Relaxed crystal structures

FeMoCl6 (P-31c), relaxed in r2SCAN+U+rVV10:
{"group": "P-31c", "cell": {"a": 6.159, "c": 11.588}, "sites": [["Fe", "2a", 0, 0, 0.25], ["Mo", "2c", "1/3", "2/3", 0.25], ["Cl", "12i", 0.3128, 0.3251, 0.1314]]}

FeWCl6 (C2/c), relaxed in r2SCAN+U+rVV10:
{"group": "C2/c", "cell": {"a": 6.135, "b": 10.947, "c": 11.531, "beta": 90.8}, "sites": [["Fe", "4e", 0, 0.0002, 0.25], ["W", "4e", 0, 0.328, 0.25], ["Cl", "8f", 0.1512, 0.1705, 0.1331], ["Cl", "8f", 0.1727, 0.4847, 0.1309], ["Cl", "8f", 0.1893, 0.1562, 0.6262]]}

MgFe2TeCl4 (C2), relaxed in r2SCAN+U+rVV10:
{"group": "C2", "cell": {"a": 6.5, "b": 3.717, "c": 14.86, "beta": 90.41}, "sites": [["Mg", "2a", 0, 0, 0], ["Fe", "4c", 0.1693, 0.482, 0.6211], ["Te", "2b", 0, 0.9705, 0.5], ["Cl", "4c", 0.1652, 0.5, 0.9107], ["Cl", "4c", 0.1677, 0.4968, 0.2925]]}

MgMn2TeCl4 (P-3m1), relaxed in r2SCAN+U+rVV10:
{"group": "P-3m1", "cell": {"a": 3.815, "c": 14.851}, "sites": [["Mg", "1a", 0, 0, 0], ["Mn", "2d", "1/3", "2/3", 0.3771], ["Te", "1b", 0, 0, 0.5], ["Cl", "2d", "1/3", "2/3", 0.0873], ["Cl", "2d", "1/3", "2/3", 0.7112]]}

Fe2TeCl2 (I-4m2), relaxed in r2SCAN+U+rVV10:
{"group": "I-4m2", "cell": {"a": 4.23, "c": 14.4}, "sites": [["Te", "2a", 0, 0, 0], ["Fe", "4f", 0, 0.5, 0.1114], ["Cl", "4e", 0, 0, 0.3144]]}

FeMoBr2Cl4 (C2/c), relaxed in r2SCAN+U+rVV10:
{"group": "C2/c", "cell": {"a": 6.193, "b": 11.032, "c": 11.895, "beta": 90.47}, "sites": [["Fe", "4e", 0, 0.0005, 0.25], ["Mo", "4e", 0, 0.3391, 0.25], ["Br", "8f", 0.1605, 0.1659, 0.3739], ["Cl", "8f", 0.184, 0.4945, 0.3655], ["Cl", "8f", 0.1728, 0.1507, 0.866]]}
